Relaxed structures from a DFT study of these cases:
- a 2-atom Zn cluster on Si(111), with one H on each top Si atom
- a single Zn adatom on Si(111), with one H on each top Si atom
- a 3-atom Zn cluster on Si(111), with one H on each top Si atom
- a 4-atom Zn cluster on Si(111), with one H on each top Si atom
- a 5-atom Zn cluster on Si(111), with one H on each top Si atom
- a 6-atom Zn cluster on Si(111), with one H on each top Si atom

They can include metastable forms and reference structures, such as a clean host or a free molecule. Learned potentials proposed many of the starting structures, and made any amorphous part.

A slab (H18Si54Zn5), relaxed in rev-vdW-DF2 with the first 27 atoms held:
77
Lattice="11.531 0 0 -5.7655 9.9861 0 0 0 28.5" pbc="T T F"
H 1.922 1.11 2
H 5.766 1.11 2
H 9.609 1.11 2
H 0 4.438 2
H 3.844 4.438 2
H 7.687 4.438 2
H -1.922 7.767 2
H 1.922 7.767 2
H 5.766 7.767 2
Si 1.922 1.11 3.496
Si 5.766 1.11 3.496
Si 9.609 1.11 3.496
Si 0 4.438 3.496
Si 3.844 4.438 3.496
Si 7.687 4.438 3.496
Si -1.922 7.767 3.496
Si 1.922 7.767 3.496
Si 5.766 7.767 3.496
Si 0 0 4.28
Si 3.844 0 4.28
Si 7.687 0 4.28
Si -1.922 3.329 4.28
Si 1.922 3.329 4.28
Si 5.766 3.329 4.28
Si -3.844 6.657 4.28
Si 0 6.657 4.28
Si 3.844 6.657 4.28
Si 0 -0.001 6.637
Si 3.843 0 6.637
Si 7.686 0 6.637
Si 1.922 3.329 6.636
Si 5.768 3.328 6.634
Si 9.607 3.33 6.636
Si -3.843 6.657 6.636
Si -0.001 6.658 6.638
Si 3.843 6.658 6.635
Si -0.002 2.22 7.426
Si 3.847 2.221 7.425
Si 7.688 2.218 7.435
Si -1.922 5.548 7.434
Si 1.922 5.549 7.428
Si 5.765 5.547 7.424
Si -3.844 8.875 7.433
Si -0.001 8.877 7.433
Si 3.842 8.877 7.428
Si -0.002 2.22 9.782
Si 3.847 2.222 9.78
Si 7.687 2.219 9.796
Si -1.923 5.548 9.794
Si 1.925 5.55 9.786
Si 5.762 5.545 9.78
Si -3.844 8.875 9.792
Si -0.002 8.877 9.793
Si 3.841 8.876 9.786
Si 1.924 1.115 10.535
Si 5.762 7.762 10.549
Si 5.763 1.11 10.561
Si 9.612 1.107 10.557
Si 0.005 4.439 10.553
Si 3.844 4.438 10.557
Si 7.682 4.441 10.556
Si -1.923 7.765 10.565
Si 1.921 7.767 10.559
H 1.929 1.134 12.042
H 5.755 1.112 12.069
H 9.626 1.099 12.065
H 0.014 4.435 12.06
H 3.845 4.439 12.064
H 7.673 4.445 12.063
H -1.924 7.763 12.072
H 1.925 7.765 12.066
H 5.764 7.756 12.059
Zn -1.828 3.361 14.241
Zn -4.416 8.989 14.241
Zn 2.847 1.187 14.747
Zn 0.155 1.39 14.681
Zn 1.345 0.082 16.726

A slab (H18Si54Zn6), relaxed in r2SCAN+rVV10 with the first 27 atoms held:
78
Lattice="11.531 0 0 -5.7655 9.9861 0 0 0 28.5" pbc="T T F"
H 1.922 1.11 2
H 5.766 1.11 2
H 9.609 1.11 2
H 0 4.438 2
H 3.844 4.438 2
H 7.687 4.438 2
H -1.922 7.767 2
H 1.922 7.767 2
H 5.766 7.767 2
Si 1.922 1.11 3.496
Si 5.766 1.11 3.496
Si 9.609 1.11 3.496
Si 0 4.438 3.496
Si 3.844 4.438 3.496
Si 7.687 4.438 3.496
Si -1.922 7.767 3.496
Si 1.922 7.767 3.496
Si 5.766 7.767 3.496
Si 0 0 4.28
Si 3.844 0 4.28
Si 7.687 0 4.28
Si -1.922 3.329 4.28
Si 1.922 3.329 4.28
Si 5.766 3.329 4.28
Si -3.844 6.657 4.28
Si 0 6.657 4.28
Si 3.844 6.657 4.28
Si 3.842 0.002 6.633
Si 7.687 0 6.627
Si 11.528 0.001 6.628
Si 1.92 3.33 6.633
Si 5.763 3.329 6.633
Si 9.606 3.329 6.632
Si -0.002 6.66 6.632
Si 3.841 6.66 6.627
Si 7.684 6.659 6.632
Si -0.005 2.218 7.423
Si 3.839 2.222 7.429
Si 7.683 2.217 7.423
Si -1.926 5.55 7.422
Si 1.92 5.552 7.423
Si 5.759 5.552 7.423
Si -3.85 8.88 7.423
Si 0 8.881 7.423
Si 3.84 8.878 7.419
Si -0.01 2.213 9.776
Si 3.835 2.224 9.785
Si 7.679 2.212 9.776
Si -1.929 5.552 9.779
Si 1.922 5.56 9.776
Si 5.75 5.558 9.775
Si -3.86 8.885 9.776
Si 0.003 8.887 9.776
Si 3.837 8.88 9.77
Si -0.004 4.441 10.512
Si 7.674 4.44 10.51
Si -1.93 7.778 10.51
Si 1.913 1.116 10.555
Si 5.753 1.117 10.562
Si 9.598 1.109 10.553
Si 3.834 4.443 10.555
Si 1.917 7.777 10.553
Si 5.753 7.774 10.553
H 9.595 1.101 12.048
H 0.039 4.417 12.025
H 7.624 4.41 12.023
H -1.928 7.838 12.024
H 1.922 7.784 12.048
H 5.743 7.78 12.047
H 1.908 1.114 12.05
H 5.754 1.116 12.058
H 3.833 4.448 12.05
Zn -1.948 3.931 13.713
Zn -3.395 6.393 13.698
Zn -0.527 6.376 13.717
Zn 7.099 4.129 14.148
Zn -1.951 8.418 14.148
Zn 0.537 4.12 14.174

A slab (H18Si54Zn6), relaxed in r2SCAN+rVV10 with the first 27 atoms held:
78
Lattice="11.531 0 0 -5.7655 9.9861 0 0 0 28.5" pbc="T T F"
H 1.922 1.11 2
H 5.766 1.11 2
H 9.609 1.11 2
H 0 4.438 2
H 3.844 4.438 2
H 7.687 4.438 2
H -1.922 7.767 2
H 1.922 7.767 2
H 5.766 7.767 2
Si 1.922 1.11 3.496
Si 5.766 1.11 3.496
Si 9.609 1.11 3.496
Si 0 4.438 3.496
Si 3.844 4.438 3.496
Si 7.687 4.438 3.496
Si -1.922 7.767 3.496
Si 1.922 7.767 3.496
Si 5.766 7.767 3.496
Si 0 0 4.28
Si 3.844 0 4.28
Si 7.687 0 4.28
Si -1.922 3.329 4.28
Si 1.922 3.329 4.28
Si 5.766 3.329 4.28
Si -3.844 6.657 4.28
Si 0 6.657 4.28
Si 3.844 6.657 4.28
Si 3.843 0.003 6.628
Si 11.527 0.002 6.633
Si -1.923 3.332 6.632
Si 1.919 3.33 6.633
Si 5.764 3.327 6.628
Si -0.003 6.656 6.632
Si 3.84 6.659 6.632
Si 7.685 6.658 6.633
Si 1.923 9.984 6.628
Si -0.004 2.222 7.429
Si 3.84 2.221 7.422
Si 7.685 2.217 7.415
Si 1.917 5.549 7.43
Si 5.759 5.547 7.418
Si -1.926 5.551 7.433
Si -3.846 8.882 7.418
Si -0.003 8.879 7.415
Si 3.84 8.877 7.432
Si -0.008 2.224 9.785
Si 3.839 2.223 9.775
Si 7.683 2.214 9.763
Si 1.914 5.55 9.786
Si 5.758 5.538 9.769
Si -1.93 5.552 9.79
Si -3.843 8.889 9.77
Si -0.005 8.885 9.763
Si 3.835 8.88 9.791
Si 1.916 1.119 10.549
Si 5.759 1.115 10.541
Si 7.676 4.429 10.531
Si -1.925 7.782 10.537
Si 1.905 7.772 10.544
Si 5.769 7.763 10.511
Si 9.6 1.117 10.554
Si -0.009 4.443 10.557
Si 3.835 4.44 10.553
H 1.922 1.119 12.044
H 5.763 1.113 12.036
H 9.584 1.129 12.049
H 3.844 4.434 12.048
H 7.655 4.399 12.027
H -1.917 7.801 12.037
H 1.883 7.78 12.041
H 5.814 7.751 12.018
H -0.008 4.443 12.053
Zn 4.086 7.211 13.854
Zn 5.848 9.281 13.992
Zn -2.426 6.101 14.085
Zn 6.619 6.806 14.29
Zn 7.331 4.352 14.805
Zn -3.551 6.307 16.439

A slab (H18Si54Zn6), relaxed in r2SCAN+rVV10 with the first 27 atoms held:
78
Lattice="11.531 0 0 -5.7655 9.9861 0 0 0 28.5" pbc="T T F"
H 1.922 1.11 2
H 5.766 1.11 2
H 9.609 1.11 2
H 0 4.438 2
H 3.844 4.438 2
H 7.687 4.438 2
H -1.922 7.767 2
H 1.922 7.767 2
H 5.766 7.767 2
Si 1.922 1.11 3.496
Si 5.766 1.11 3.496
Si 9.609 1.11 3.496
Si 0 4.438 3.496
Si 3.844 4.438 3.496
Si 7.687 4.438 3.496
Si -1.922 7.767 3.496
Si 1.922 7.767 3.496
Si 5.766 7.767 3.496
Si 0 0 4.28
Si 3.844 0 4.28
Si 7.687 0 4.28
Si -1.922 3.329 4.28
Si 1.922 3.329 4.28
Si 5.766 3.329 4.28
Si -3.844 6.657 4.28
Si 0 6.657 4.28
Si 3.844 6.657 4.28
Si 0.002 0.001 6.634
Si 3.841 0.004 6.632
Si 7.682 0.006 6.625
Si 1.919 3.332 6.631
Si 5.757 3.331 6.628
Si 9.605 3.329 6.629
Si -3.843 6.659 6.633
Si -0.001 6.662 6.63
Si 3.842 6.657 6.631
Si -0.005 2.223 7.423
Si 3.837 2.223 7.426
Si 7.676 2.226 7.415
Si -1.921 5.546 7.419
Si 5.764 5.549 7.422
Si 1.918 5.551 7.425
Si -3.845 8.878 7.438
Si -0.001 8.884 7.418
Si 3.835 8.881 7.41
Si -0.002 2.226 9.779
Si 3.857 2.209 9.777
Si 7.63 2.256 9.773
Si -1.929 5.539 9.768
Si 5.789 5.535 9.777
Si 1.923 5.563 9.783
Si -3.842 8.878 9.801
Si 0.017 8.934 9.763
Si 3.824 8.877 9.759
Si 9.579 1.124 10.499
Si -0.002 4.447 10.539
Si 3.847 4.436 10.524
Si -1.884 7.771 10.496
Si 1.904 7.784 10.546
Si 5.744 7.766 10.527
Si 1.921 1.121 10.554
Si 5.742 1.126 10.666
Si 7.707 4.473 10.66
H 1.911 1.135 12.05
H 9.567 1.108 12.013
H -0.017 4.445 12.041
H 3.861 4.433 12.034
H -1.845 7.762 12.004
H 1.912 7.797 12.041
H 5.694 7.772 12.026
Zn 7.689 2.505 12.61
Zn 7.116 5.156 13.002
Zn 5.587 0.931 13.065
Zn 5.526 3.504 13.627
Zn -3.508 7.463 13.553
H 4.493 2.25 13.683
Zn -2.317 4.181 13.897
H -0.057 9.832 14.154

A slab (H18Si54Zn6), relaxed in r2SCAN+rVV10 with the first 27 atoms held:
78
Lattice="11.531 0 0 -5.7655 9.9861 0 0 0 28.5" pbc="T T F"
H 1.922 1.11 2
H 5.766 1.11 2
H 9.609 1.11 2
H 0 4.438 2
H 3.844 4.438 2
H 7.687 4.438 2
H -1.922 7.767 2
H 1.922 7.767 2
H 5.766 7.767 2
Si 1.922 1.11 3.496
Si 5.766 1.11 3.496
Si 9.609 1.11 3.496
Si 0 4.438 3.496
Si 3.844 4.438 3.496
Si 7.687 4.438 3.496
Si -1.922 7.767 3.496
Si 1.922 7.767 3.496
Si 5.766 7.767 3.496
Si 0 0 4.28
Si 3.844 0 4.28
Si 7.687 0 4.28
Si -1.922 3.329 4.28
Si 1.922 3.329 4.28
Si 5.766 3.329 4.28
Si -3.844 6.657 4.28
Si 0 6.657 4.28
Si 3.844 6.657 4.28
Si 0.002 -0.001 6.624
Si 7.688 0 6.629
Si -1.922 3.329 6.63
Si 1.922 3.327 6.628
Si 5.766 3.329 6.63
Si -3.843 6.659 6.625
Si -0.001 6.658 6.629
Si 3.845 6.658 6.628
Si -1.923 9.985 6.624
Si 0.001 2.216 7.411
Si 3.844 2.216 7.411
Si 7.688 2.219 7.418
Si -1.924 5.549 7.413
Si 1.922 5.547 7.41
Si 5.769 5.549 7.413
Si -3.843 8.877 7.409
Si -0.002 8.878 7.412
Si 3.847 8.878 7.411
Si 0.001 2.209 9.761
Si 3.843 2.209 9.761
Si 7.687 2.219 9.77
Si 1.922 5.548 9.766
Si -1.93 5.554 9.764
Si 5.774 5.554 9.764
Si -3.844 8.877 9.757
Si -0.01 8.881 9.763
Si 3.853 8.881 9.761
Si 1.922 1.106 10.531
Si 5.767 1.11 10.534
Si 9.608 1.11 10.534
Si -0.004 4.435 10.493
Si 3.849 4.435 10.493
Si 7.688 4.436 10.535
Si -1.927 7.77 10.532
Si 1.922 7.773 10.49
Si 5.77 7.77 10.532
H 1.922 1.097 12.027
H 5.764 1.108 12.03
H 9.614 1.107 12.03
H -0.045 4.4 12.007
H 3.89 4.403 12.007
H 7.689 4.439 12.031
H -1.934 7.775 12.028
H 1.928 7.823 12.004
H 5.778 7.774 12.027
Zn 1.92 3.923 13.731
Zn 0.464 6.407 13.707
Zn 3.34 6.413 13.708
Zn -0.585 4.13 14.139
Zn 4.423 4.15 14.147
Zn 1.897 8.469 14.128

A slab (H18Si54Zn6), relaxed in r2SCAN+rVV10 with the first 27 atoms held:
78
Lattice="11.531 0 0 -5.7655 9.9861 0 0 0 28.5" pbc="T T F"
H 1.922 1.11 2
H 5.766 1.11 2
H 9.609 1.11 2
H 0 4.438 2
H 3.844 4.438 2
H 7.687 4.438 2
H -1.922 7.767 2
H 1.922 7.767 2
H 5.766 7.767 2
Si 1.922 1.11 3.496
Si 5.766 1.11 3.496
Si 9.609 1.11 3.496
Si 0 4.438 3.496
Si 3.844 4.438 3.496
Si 7.687 4.438 3.496
Si -1.922 7.767 3.496
Si 1.922 7.767 3.496
Si 5.766 7.767 3.496
Si 0 0 4.28
Si 3.844 0 4.28
Si 7.687 0 4.28
Si -1.922 3.329 4.28
Si 1.922 3.329 4.28
Si 5.766 3.329 4.28
Si -3.844 6.657 4.28
Si 0 6.657 4.28
Si 3.844 6.657 4.28
Si 3.844 0 6.632
Si 7.689 0 6.629
Si 11.529 0 6.628
Si -1.922 3.329 6.624
Si 1.921 3.33 6.628
Si 5.766 3.33 6.629
Si 0.001 6.656 6.629
Si 3.844 6.657 6.631
Si 7.686 6.656 6.628
Si -0.002 2.22 7.409
Si 3.844 2.222 7.412
Si 7.69 2.22 7.409
Si -1.922 5.545 7.409
Si 1.922 5.548 7.416
Si 5.766 5.548 7.417
Si -3.846 8.875 7.412
Si 0.002 8.875 7.413
Si 3.844 8.877 7.416
Si -0.008 2.224 9.759
Si 3.843 2.228 9.767
Si 7.695 2.224 9.759
Si -1.922 5.539 9.759
Si 1.922 5.548 9.768
Si 5.766 5.548 9.769
Si -3.852 8.872 9.767
Si 0.008 8.872 9.769
Si 3.844 8.877 9.768
Si 1.919 1.111 10.498
Si 5.768 1.112 10.496
Si 9.609 1.108 10.533
Si 0.001 4.439 10.533
Si 3.844 4.444 10.536
Si 7.686 4.439 10.533
Si -1.923 7.764 10.497
Si 1.928 7.764 10.536
Si 5.76 7.764 10.536
H 1.869 1.14 12.011
H 5.815 1.147 12.009
H 9.609 1.115 12.029
H -0.004 4.436 12.029
H 3.843 4.443 12.032
H 7.693 4.435 12.029
H -1.929 7.704 12.01
H 1.928 7.763 12.032
H 5.761 7.765 12.032
Zn -0.465 9.15 13.738
Zn 3.871 1.626 13.755
Zn -3.333 9.148 13.761
Zn 1.37 1.437 14.18
Zn 6.374 1.431 14.16
Zn -1.891 7.092 14.16

A slab (H18Si54Zn6), relaxed in r2SCAN+rVV10 with the first 27 atoms held:
78
Lattice="11.531 0 0 -5.7655 9.9861 0 0 0 28.5" pbc="T T F"
H 1.922 1.11 2
H 5.766 1.11 2
H 9.609 1.11 2
H 0 4.438 2
H 3.844 4.438 2
H 7.687 4.438 2
H -1.922 7.767 2
H 1.922 7.767 2
H 5.766 7.767 2
Si 1.922 1.11 3.496
Si 5.766 1.11 3.496
Si 9.609 1.11 3.496
Si 0 4.438 3.496
Si 3.844 4.438 3.496
Si 7.687 4.438 3.496
Si -1.922 7.767 3.496
Si 1.922 7.767 3.496
Si 5.766 7.767 3.496
Si 0 0 4.28
Si 3.844 0 4.28
Si 7.687 0 4.28
Si -1.922 3.329 4.28
Si 1.922 3.329 4.28
Si 5.766 3.329 4.28
Si -3.844 6.657 4.28
Si 0 6.657 4.28
Si 3.844 6.657 4.28
Si 0.001 0.002 6.631
Si 7.688 0.002 6.624
Si -1.917 3.323 6.628
Si 1.918 3.327 6.631
Si 5.767 3.333 6.622
Si 0.002 6.656 6.627
Si 3.843 6.656 6.628
Si 7.687 6.655 6.625
Si -1.922 9.985 6.628
Si 0.001 2.216 7.438
Si 3.848 2.221 7.4
Si 7.685 2.221 7.406
Si -1.921 5.543 7.403
Si 1.923 5.546 7.415
Si 5.766 5.549 7.415
Si -3.844 8.871 7.412
Si 0.004 8.877 7.408
Si 3.844 8.877 7.408
Si 3.856 2.225 9.745
Si -1.92 5.538 9.747
Si -0.001 2.215 9.806
Si 7.678 2.225 9.753
Si 1.92 5.545 9.766
Si 5.767 5.548 9.767
Si -3.84 8.863 9.763
Si 0.008 8.879 9.756
Si 3.837 8.874 9.755
Si 1.947 1.1 10.499
Si 5.764 1.109 10.523
Si 9.586 1.103 10.518
Si -0.002 4.445 10.539
Si 3.844 4.438 10.523
Si 7.69 4.441 10.525
Si -1.907 7.755 10.497
Si 1.922 7.763 10.525
Si 5.757 7.77 10.52
H 2.058 1.081 12.002
H 5.758 1.113 12.02
H 9.549 1.09 12.019
H 3.844 4.422 12.022
H 7.7 4.436 12.021
H -0.021 4.488 12.032
H -1.892 7.737 12.008
H 1.923 7.769 12.021
H 5.757 7.784 12.03
Zn 0.147 1.491 13.469
Zn 2.384 2.589 13.865
Zn -4.951 9.011 14.023
Zn -2.738 7.818 14.157
Zn 3.29 0.294 14.695
Zn -3.797 8.756 16.292

A slab (H18Si54Zn6), relaxed in r2SCAN+rVV10 with the first 27 atoms held:
78
Lattice="11.531 0 0 -5.7655 9.9861 0 0 0 28.5" pbc="T T F"
H 1.922 1.11 2
H 5.766 1.11 2
H 9.609 1.11 2
H 0 4.438 2
H 3.844 4.438 2
H 7.687 4.438 2
H -1.922 7.767 2
H 1.922 7.767 2
H 5.766 7.767 2
Si 1.922 1.11 3.496
Si 5.766 1.11 3.496
Si 9.609 1.11 3.496
Si 0 4.438 3.496
Si 3.844 4.438 3.496
Si 7.687 4.438 3.496
Si -1.922 7.767 3.496
Si 1.922 7.767 3.496
Si 5.766 7.767 3.496
Si 0 0 4.28
Si 3.844 0 4.28
Si 7.687 0 4.28
Si -1.922 3.329 4.28
Si 1.922 3.329 4.28
Si 5.766 3.329 4.28
Si -3.844 6.657 4.28
Si 0 6.657 4.28
Si 3.844 6.657 4.28
Si 0 0.001 6.628
Si 3.847 0 6.625
Si 7.686 0.003 6.628
Si 1.922 3.327 6.63
Si 5.768 3.329 6.633
Si 9.607 3.324 6.63
Si 0.006 6.655 6.621
Si 3.846 6.657 6.631
Si 7.685 6.656 6.629
Si 0 2.219 7.416
Si 3.846 2.218 7.412
Si 7.686 2.218 7.429
Si -1.916 5.549 7.394
Si 1.925 5.547 7.413
Si 5.765 5.547 7.426
Si -3.84 8.878 7.403
Si 0.001 8.871 7.401
Si 3.84 8.878 7.406
Si -1.908 5.552 9.736
Si -3.837 8.879 9.75
Si -0.001 8.862 9.747
Si -0.001 2.218 9.769
Si 3.842 2.211 9.763
Si 7.684 2.217 9.792
Si 1.92 5.548 9.767
Si 5.768 5.552 9.786
Si 3.836 8.882 9.754
Si 1.92 1.106 10.525
Si 5.756 1.086 10.513
Si 9.612 1.106 10.536
Si -0.001 4.438 10.525
Si 3.84 4.43 10.516
Si 7.709 4.452 10.508
Si -1.923 7.761 10.516
Si 1.922 7.767 10.524
Si 5.765 7.786 10.498
H 1.926 1.096 12.021
H 5.745 1.051 12.014
H 9.622 1.087 12.033
H -0.014 4.447 12.021
H 3.832 4.427 12.028
H 7.847 4.531 12.011
H -1.922 7.751 12.013
H 1.921 7.778 12.021
H 5.794 7.834 12.002
Zn 7.018 2.795 13.53
Zn 5.428 4.805 13.716
Zn 6.847 7.257 14.181
Zn 8.174 4.887 14.414
Zn 4.306 7.013 14.418
Zn 6.027 5.864 16.144

A slab (H18Si54Zn6), relaxed in r2SCAN+rVV10 with the first 27 atoms held:
78
Lattice="11.531 0 0 -5.7655 9.9861 0 0 0 28.5" pbc="T T F"
H 1.922 1.11 2
H 5.766 1.11 2
H 9.609 1.11 2
H 0 4.438 2
H 3.844 4.438 2
H 7.687 4.438 2
H -1.922 7.767 2
H 1.922 7.767 2
H 5.766 7.767 2
Si 1.922 1.11 3.496
Si 5.766 1.11 3.496
Si 9.609 1.11 3.496
Si 0 4.438 3.496
Si 3.844 4.438 3.496
Si 7.687 4.438 3.496
Si -1.922 7.767 3.496
Si 1.922 7.767 3.496
Si 5.766 7.767 3.496
Si 0 0 4.28
Si 3.844 0 4.28
Si 7.687 0 4.28
Si -1.922 3.329 4.28
Si 1.922 3.329 4.28
Si 5.766 3.329 4.28
Si -3.844 6.657 4.28
Si 0 6.657 4.28
Si 3.844 6.657 4.28
Si 0.004 0 6.632
Si 3.845 0.001 6.631
Si 7.685 0.004 6.622
Si -1.922 3.331 6.629
Si 1.924 3.328 6.629
Si 5.761 3.329 6.625
Si -3.841 6.656 6.631
Si 0.002 6.658 6.629
Si 3.844 6.654 6.628
Si 0.001 2.221 7.413
Si 3.843 2.219 7.417
Si 7.684 2.223 7.404
Si -1.918 5.547 7.416
Si 1.922 5.546 7.415
Si 5.767 5.545 7.41
Si -3.84 8.874 7.423
Si 0.006 8.878 7.406
Si 3.84 8.877 7.396
Si 3.828 8.872 9.741
Si 0.006 2.221 9.767
Si 3.867 2.202 9.766
Si 7.644 2.247 9.761
Si -1.924 5.54 9.769
Si 5.794 5.527 9.761
Si 1.929 5.554 9.771
Si -3.841 8.873 9.783
Si 0.021 8.925 9.752
Si 1.931 1.113 10.532
Si 9.593 1.115 10.48
Si 0.005 4.441 10.524
Si 3.856 4.427 10.505
Si -1.883 7.775 10.488
Si 1.912 7.776 10.525
Si 5.748 7.758 10.5
Si 5.756 1.117 10.643
Si 7.711 4.462 10.639
H 1.928 1.116 12.031
H 9.592 1.089 11.994
H -0.003 4.435 12.027
H 3.876 4.42 12.017
H -1.868 7.787 12.002
H 1.926 7.788 12.021
H 5.693 7.761 12.001
Zn 7.702 2.492 12.577
Zn 5.631 0.903 13.037
Zn 7.102 5.126 12.98
Zn -3.584 7.443 13.495
Zn 5.53 3.462 13.602
H 4.51 2.197 13.666
Zn -2.329 4.164 13.888
H -0.01 9.783 14.099

A slab (H18Si54Zn6), relaxed in PBEsol with the first 27 atoms held:
78
Lattice="11.531 0 0 -5.7655 9.9861 0 0 0 28.5" pbc="T T F"
H 1.922 1.11 2
H 5.766 1.11 2
H 9.609 1.11 2
H 0 4.438 2
H 3.844 4.438 2
H 7.687 4.438 2
H -1.922 7.767 2
H 1.922 7.767 2
H 5.766 7.767 2
Si 1.922 1.11 3.496
Si 5.766 1.11 3.496
Si 9.609 1.11 3.496
Si 0 4.438 3.496
Si 3.844 4.438 3.496
Si 7.687 4.438 3.496
Si -1.922 7.767 3.496
Si 1.922 7.767 3.496
Si 5.766 7.767 3.496
Si 0 0 4.28
Si 3.844 0 4.28
Si 7.687 0 4.28
Si -1.922 3.329 4.28
Si 1.922 3.329 4.28
Si 5.766 3.329 4.28
Si -3.844 6.657 4.28
Si 0 6.657 4.28
Si 3.844 6.657 4.28
Si 7.687 0.001 6.626
Si -1.922 3.329 6.626
Si 1.922 3.329 6.627
Si 5.766 3.329 6.626
Si -3.844 6.659 6.624
Si 0 6.657 6.627
Si 3.844 6.657 6.627
Si -5.763 9.985 6.623
Si -1.924 9.985 6.623
Si 0 2.217 7.404
Si 3.844 2.217 7.405
Si 7.687 2.219 7.41
Si -1.923 5.549 7.406
Si 1.922 5.548 7.411
Si 5.767 5.549 7.406
Si -3.844 8.877 7.409
Si -0.002 8.877 7.405
Si 3.846 8.877 7.404
Si 0 2.209 9.752
Si 3.843 2.21 9.753
Si 7.687 2.219 9.758
Si 1.922 5.547 9.767
Si -1.93 5.553 9.755
Si 5.774 5.553 9.755
Si -3.844 8.877 9.759
Si -0.01 8.881 9.752
Si 3.853 8.881 9.752
Si 1.921 1.109 10.522
Si 5.767 1.111 10.521
Si 9.607 1.111 10.521
Si -0.006 4.434 10.487
Si 3.849 4.435 10.488
Si 7.687 4.435 10.522
Si -1.923 7.768 10.523
Si 1.921 7.774 10.483
Si 5.766 7.768 10.523
H 1.921 1.117 12.031
H 5.766 1.109 12.03
H 9.609 1.109 12.029
H -0.063 4.391 12.021
H 3.907 4.394 12.022
H 7.687 4.436 12.03
H -1.916 7.765 12.032
H 1.927 7.843 12.017
H 5.759 7.765 12.032
Zn 0.468 6.401 13.518
Zn 3.346 6.407 13.53
Zn 1.922 3.914 13.552
Zn -0.558 4.142 14.123
Zn 4.399 4.158 14.129
Zn 1.901 8.433 14.112

A slab (H18Si54Zn6), relaxed in rev-vdW-DF2 with the first 27 atoms held:
78
Lattice="11.531 0 0 -5.7655 9.9861 0 0 0 28.5" pbc="T T F"
H 1.922 1.11 2
H 5.766 1.11 2
H 9.609 1.11 2
H 0 4.438 2
H 3.844 4.438 2
H 7.687 4.438 2
H -1.922 7.767 2
H 1.922 7.767 2
H 5.766 7.767 2
Si 1.922 1.11 3.496
Si 5.766 1.11 3.496
Si 9.609 1.11 3.496
Si 0 4.438 3.496
Si 3.844 4.438 3.496
Si 7.687 4.438 3.496
Si -1.922 7.767 3.496
Si 1.922 7.767 3.496
Si 5.766 7.767 3.496
Si 0 0 4.28
Si 3.844 0 4.28
Si 7.687 0 4.28
Si -1.922 3.329 4.28
Si 1.922 3.329 4.28
Si 5.766 3.329 4.28
Si -3.844 6.657 4.28
Si 0 6.657 4.28
Si 3.844 6.657 4.28
Si 0 -0.001 6.633
Si 3.843 -0.001 6.633
Si 7.687 0 6.638
Si -1.922 3.329 6.638
Si 1.922 3.331 6.639
Si 5.766 3.329 6.638
Si -3.844 6.658 6.633
Si 0.002 6.656 6.639
Si 3.841 6.656 6.639
Si 0.001 2.217 7.427
Si 3.843 2.217 7.427
Si 7.687 2.219 7.434
Si 1.921 5.548 7.445
Si -1.924 5.55 7.428
Si 5.767 5.55 7.428
Si -3.844 8.877 7.424
Si -0.003 8.877 7.428
Si 3.846 8.877 7.428
Si 0.001 2.213 9.784
Si 3.843 2.213 9.784
Si 7.687 2.219 9.795
Si 1.921 5.548 9.816
Si -1.927 5.552 9.786
Si 5.771 5.552 9.785
Si -3.844 8.877 9.78
Si -0.006 8.88 9.785
Si 3.849 8.879 9.785
Si -0.009 4.433 10.546
Si 3.853 4.433 10.545
Si 1.921 7.778 10.546
Si 1.922 1.106 10.558
Si 5.764 1.11 10.563
Si 9.61 1.109 10.562
Si 7.687 4.439 10.563
Si -1.926 7.77 10.559
Si 5.769 7.769 10.559
H 1.922 1.102 12.065
H 5.76 1.109 12.07
H 9.614 1.107 12.069
H -0.083 4.386 12.063
H 3.927 4.387 12.062
H 7.685 4.443 12.07
H -1.932 7.774 12.065
H 5.774 7.772 12.065
H 1.923 7.863 12.063
Zn 1.933 3.802 13.76
Zn 0.428 6.407 13.758
Zn 3.43 6.405 13.759
Zn -0.68 4.029 14.364
Zn 4.549 4.03 14.358
Zn 1.933 8.558 14.362

A slab (H18Si54Zn6), relaxed in PBEsol with the first 27 atoms held:
78
Lattice="11.531 0 0 -5.7655 9.9861 0 0 0 28.5" pbc="T T F"
H 1.922 1.11 2
H 5.766 1.11 2
H 9.609 1.11 2
H 0 4.438 2
H 3.844 4.438 2
H 7.687 4.438 2
H -1.922 7.767 2
H 1.922 7.767 2
H 5.766 7.767 2
Si 1.922 1.11 3.496
Si 5.766 1.11 3.496
Si 9.609 1.11 3.496
Si 0 4.438 3.496
Si 3.844 4.438 3.496
Si 7.687 4.438 3.496
Si -1.922 7.767 3.496
Si 1.922 7.767 3.496
Si 5.766 7.767 3.496
Si 0 0 4.28
Si 3.844 0 4.28
Si 7.687 0 4.28
Si -1.922 3.329 4.28
Si 1.922 3.329 4.28
Si 5.766 3.329 4.28
Si -3.844 6.657 4.28
Si 0 6.657 4.28
Si 3.844 6.657 4.28
Si 0.002 0.011 6.633
Si 7.688 0.001 6.622
Si -1.906 3.318 6.63
Si 1.909 3.321 6.631
Si 5.77 3.338 6.614
Si 0.002 6.655 6.625
Si 3.842 6.655 6.627
Si 7.686 6.653 6.621
Si -1.919 9.983 6.622
Si 3.85 2.225 7.374
Si 7.688 2.225 7.388
Si -1.922 5.542 7.393
Si 1.921 5.541 7.409
Si 5.765 5.551 7.412
Si -3.844 8.871 7.395
Si 0.003 8.875 7.405
Si 3.845 8.878 7.399
Si 0.002 2.214 7.479
Si 3.868 2.223 9.707
Si 7.678 2.229 9.729
Si -1.916 5.535 9.735
Si -3.832 8.859 9.738
Si 3.83 8.867 9.743
Si 1.917 5.537 9.758
Si 5.768 5.548 9.764
Si 0.006 8.875 9.754
Si 0.016 2.196 9.887
Si 1.991 1.082 10.514
Si 5.771 1.112 10.5
Si 9.568 1.091 10.52
Si 3.843 4.428 10.504
Si 7.694 4.44 10.511
Si -1.91 7.75 10.496
Si 1.919 7.755 10.514
Si 5.758 7.776 10.496
Si -0.005 4.449 10.55
H 2.339 0.941 12.006
H 5.755 1.132 12.007
H 9.435 1.056 12.03
H 3.811 4.372 12.023
H 7.708 4.436 12.019
H -1.924 7.75 12.027
H 1.931 7.76 12.021
H 5.776 7.815 12.044
H -0.045 4.558 12.053
Zn 0.184 1.365 12.885
Zn 2.109 2.932 13.326
Zn 6.363 8.904 13.759
Zn -2.798 8.133 14.174
Zn 2.627 0.696 14.492
Zn -4.246 9.031 16.141
